Relaxed point defects in CsBa6Zr7O21 (P63/mmc)

Each is one defect in a periodic cell, named by the atoms that it adds and removes. Nearby atoms may have rearranged, and its site needn't be the most stable one. Unless it was free, the lattice is the bulk crystal's, which may come from another functional.

One O vacancy (Ba36Cs6O125Zr42, net moment 3.9 μB), relaxed in r2SCAN:
209
Lattice="-8.9864 -5.1883 0 8.9864 -5.1883 0 0 0 34.4106" pbc="T T T"
Ba -0.006 -6.914 1.148
Ba -2.989 -1.726 1.148
Ba 2.995 -1.731 1.119
O -2.988 -6.935 1.18
O 2.995 -6.919 1.191
O -1.501 -4.352 1.239
O 7.492 -4.352 1.239
O -7.49 -4.341 1.216
O -4.492 -4.341 1.216
O 1.497 -4.347 1.222
O 4.494 -4.347 1.222
O -0.008 -1.747 1.18
Zr -2.994 -8.642 2.408
Zr 2.995 -8.636 2.369
Zr -0.002 -3.454 2.408
Ba -2.972 -5.18 3.543
Ba 2.995 -5.202 3.5
Ba 8.963 -5.18 3.543
O 1.502 -7.77 3.614
O 4.489 -7.77 3.614
O -4.504 -7.743 3.572
O -1.5 -7.747 3.615
O -1.495 -2.558 3.615
O 1.508 -2.555 3.572
O -5.991 -5.135 3.654
O 0.031 -5.145 3.689
O 5.96 -5.145 3.689
Zr -5.991 -6.896 4.72
Zr 0.004 -6.91 4.818
Zr 5.987 -6.91 4.818
O 2.995 -3.459 5.947
O -0.048 -8.692 5.966
Ba 2.995 -8.645 5.955
O 1.565 -6.162 6.05
O 4.426 -6.162 6.05
O -4.493 -6.06 5.969
O -1.505 -6.041 6.017
O 7.496 -6.041 6.017
O -2.947 -3.503 5.966
O 1.498 -0.872 5.969
Ba -2.891 -8.65 6.191
Ba -0.105 -3.462 6.191
Zr 2.995 -5.068 7.024
Zr -8.908 -5.229 7.099
Zr -3.074 -5.229 7.099
O -1.422 -9.553 8.603
O 1.265 -9.519 8.603
Cs -0.032 -6.93 8.603
O -2.957 -6.706 8.603
O 1.692 -4.711 8.603
O 4.299 -4.711 8.603
O -1.573 -4.364 8.603
O -4.26 -4.331 8.603
Cs -2.964 -1.742 8.603
Cs 2.995 -1.732 8.603
O -0.038 -1.517 8.603
Zr -8.908 -5.229 10.106
Zr -3.074 -5.229 10.106
Zr 2.995 -5.068 10.181
Ba -2.891 -8.65 11.014
Ba -0.105 -3.462 11.014
O -0.048 -8.692 11.239
Ba 2.995 -8.645 11.25
O 1.565 -6.162 11.156
O 4.426 -6.162 11.156
O -4.493 -6.06 11.236
O -1.505 -6.041 11.189
O 7.496 -6.041 11.189
O -2.947 -3.503 11.239
O 1.498 -0.872 11.236
O 2.995 -3.459 11.258
Zr 0.004 -6.91 12.387
Zr 5.987 -6.91 12.387
Zr -5.991 -6.896 12.485
O 0.031 -5.145 13.516
O 5.96 -5.145 13.516
O 1.502 -7.77 13.591
O 4.489 -7.77 13.591
O -4.504 -7.743 13.634
O -1.5 -7.747 13.591
O -5.991 -5.135 13.551
O -1.495 -2.558 13.591
O 1.508 -2.555 13.634
Ba -2.972 -5.18 13.663
Ba 2.995 -5.202 13.705
Ba 8.963 -5.18 13.663
Zr -2.994 -8.642 14.797
Zr 2.995 -8.636 14.836
Zr -0.002 -3.454 14.797
O -2.988 -6.935 16.026
O 2.995 -6.919 16.014
O -1.501 -4.352 15.966
O 7.492 -4.352 15.966
O -7.49 -4.341 15.99
O -4.492 -4.341 15.99
O 1.497 -4.347 15.983
O 4.494 -4.347 15.983
O -0.008 -1.747 16.026
Ba -0.006 -6.914 16.057
Ba -2.989 -1.726 16.057
Ba 2.995 -1.731 16.087
Zr -2.993 -5.19 17.239
Zr 2.995 -5.181 17.248
Zr -0.002 -0.002 17.239
Ba -2.993 -8.647 18.437
O -0.007 -8.627 18.388
O -7.485 -6.039 18.423
O -4.496 -6.039 18.423
O -1.489 -6.035 18.421
O 1.496 -6.043 18.423
O 4.495 -6.043 18.423
O 7.48 -6.035 18.421
Ba -0.003 -3.459 18.437
O -2.988 -3.438 18.388
O 2.995 -3.436 18.392
Ba -5.991 -3.458 18.452
Zr -5.991 -6.914 19.689
Zr 0 -6.917 19.682
Zr 5.991 -6.917 19.682
Ba -0.002 -10.374 20.815
O -1.517 -7.804 20.796
O 1.515 -7.807 20.796
O -5.991 -5.18 20.827
Ba -2.993 -5.185 20.815
O 0.001 -5.183 20.828
Ba 2.995 -5.186 20.818
O 5.99 -5.183 20.828
O -4.511 -2.618 20.796
O -1.479 -2.615 20.796
O 1.481 -2.616 20.798
O 4.51 -2.616 20.798
Zr 2.995 -8.646 22.041
Zr 0 -3.459 22.038
Zr 5.991 -3.459 22.038
O -1.478 -9.512 23.204
O 1.479 -9.512 23.205
O -2.995 -6.889 23.191
O 2.995 -6.887 23.19
O -4.474 -4.324 23.205
O -1.518 -4.323 23.204
O 1.517 -4.323 23.205
O 4.474 -4.323 23.205
O 0 -1.7 23.191
Ba -5.991 -6.913 23.645
Ba 0 -6.913 23.641
Ba 5.991 -6.913 23.641
Zr 0 -10.374 24.326
Zr -2.995 -5.186 24.326
Zr 2.995 -5.183 24.327
O 0 -8.802 25.808
Cs -2.995 -8.642 25.808
Cs 2.995 -8.641 25.808
O -7.629 -5.966 25.808
O -4.353 -5.966 25.808
O -1.637 -5.966 25.808
O 1.638 -5.967 25.808
O 4.353 -5.967 25.808
O 7.628 -5.966 25.808
O -2.995 -3.613 25.808
O 2.995 -3.613 25.808
Cs 0 -3.453 25.808
Zr 0 -10.374 27.29
Zr -2.995 -5.186 27.29
Zr 2.995 -5.183 27.289
Ba -5.991 -6.913 27.971
Ba 0 -6.913 27.975
Ba 5.991 -6.913 27.975
O -1.478 -9.512 28.412
O 1.479 -9.512 28.41
O -2.995 -6.889 28.425
O 2.995 -6.887 28.426
O -4.474 -4.324 28.41
O -1.518 -4.323 28.412
O 1.517 -4.323 28.411
O 4.474 -4.323 28.411
O 0 -1.7 28.425
Zr 2.995 -8.646 29.575
Zr 0 -3.459 29.578
Zr 5.991 -3.459 29.578
Ba -0.002 -10.374 30.801
O -1.517 -7.804 30.82
O 1.515 -7.807 30.82
O -5.991 -5.18 30.789
Ba -2.993 -5.185 30.801
O 0.001 -5.183 30.788
Ba 2.995 -5.186 30.798
O 5.99 -5.183 30.788
O -4.511 -2.618 30.82
O -1.479 -2.615 30.82
O 1.481 -2.616 30.818
O 4.51 -2.616 30.818
Zr -5.991 -6.914 31.927
Zr 0 -6.917 31.934
Zr 5.991 -6.917 31.934
Ba -2.993 -8.647 33.179
O -0.007 -8.627 33.228
O -7.485 -6.039 33.192
O -4.496 -6.039 33.192
O -1.489 -6.035 33.195
O 1.496 -6.043 33.193
O 4.495 -6.043 33.193
O 7.48 -6.035 33.195
Ba -5.991 -3.458 33.164
Ba -0.003 -3.459 33.179
O -2.988 -3.438 33.228
O 2.995 -3.436 33.224
Zr -2.993 -5.19 34.376
Zr 2.995 -5.181 34.367
Zr -0.002 -0.002 34.376
